Relaxed structures: Pmmn Cu3Ge(100) on P63/mmc Ru(0001)

1 cell of Cu3Ge(100) on 4 of Ru(0001), with [001] along [1-100]; the film is strained by +3.5% and +3.5% in the plane and −2.9% along its normal. The learned potential PET-MAD placed the film on the substrate, for up to three pairs of terminations. DFT then relaxed up to 6 Å on each side of the interface, with the rest of the substrate held and the rest of the film rigid, and the same atoms of each slab alone.

The interface (18 Cu, 6 Ge and 24 Ru atoms), relaxed in r2SCAN+rVV10:
48
Lattice="0 4.6751 0 -5.3983 0 0 0 0 35.84" pbc="T T F"
Ru -5.397 1.557 6.524
Ru -2.698 1.557 6.524
Ru -4.048 3.895 6.524
Ru -1.349 3.895 6.524
Ru -4.049 0.779 8.576
Ru -1.349 0.779 8.576
Ru -2.699 3.117 8.576
Ru 0 3.117 8.576
Ru -2.7 1.557 10.728
Ru -0.001 1.557 10.728
Ru -4.049 3.895 10.728
Ru -1.35 3.895 10.728
Ru -4.05 0.788 12.88
Ru -1.35 0.787 12.88
Ru -2.7 3.127 12.872
Ru 0 3.127 12.879
Ru -2.7 1.566 14.99
Ru 0 1.558 15.002
Ru -4.049 3.895 14.996
Ru -1.351 3.895 14.996
Ru -2.699 3.116 17.044
Ru -4.036 0.775 17.064
Ru -1.362 0.775 17.064
Ru 0 3.121 17.077
Ge 0 1.528 19.133
Cu -2.7 1.574 19.226
Cu -4.012 3.898 19.212
Cu -1.385 3.899 19.212
Cu -4.09 0.754 21.204
Cu -1.307 0.757 21.203
Cu 0 3.064 21.212
Ge -2.699 3.191 21.206
Ge -5.396 1.503 23.237
Cu -2.697 1.577 23.199
Cu -4.043 3.912 23.22
Cu -1.359 3.916 23.218
Cu -4.051 0.763 25.238
Cu -1.329 0.763 25.24
Cu -0.009 3.096 25.246
Ge -2.701 3.163 25.206
Cu -2.696 1.633 27.209
Cu -4.006 3.889 27.229
Cu -1.404 3.894 27.232
Ge -5.397 1.493 27.268
Cu -4.006 0.769 29.201
Cu -1.387 0.774 29.206
Cu -0.004 3.12 29.193
Ge -2.699 3.144 29.375

The strained slab of Pmmn Cu3Ge(100) alone (18 Cu and 6 Ge atoms), relaxed in r2SCAN+rVV10:
24
Lattice="0 4.6751 0 -5.3983 0 0 0 0 24" pbc="T T F"
Ge -5.397 1.541 6.816
Cu -2.696 1.525 6.996
Cu -4.077 3.901 6.984
Cu -1.319 3.899 6.984
Ge -2.698 3.147 8.927
Cu -4.101 0.77 8.974
Cu -1.292 0.769 8.973
Cu -5.397 3.057 8.992
Ge -5.396 1.497 11.023
Cu -2.696 1.565 10.977
Cu -4.036 3.905 10.978
Cu -1.366 3.907 10.977
Cu -4.051 0.748 13.009
Cu -1.33 0.748 13.011
Ge -2.702 3.148 12.977
Cu -0.01 3.081 13.018
Ge -5.398 1.478 15.04
Cu -2.696 1.618 14.98
Cu -4.006 3.874 15
Cu -1.404 3.879 15.003
Cu -4.007 0.754 16.972
Cu -1.387 0.759 16.977
Cu -0.004 3.105 16.964
Ge -2.699 3.129 17.146
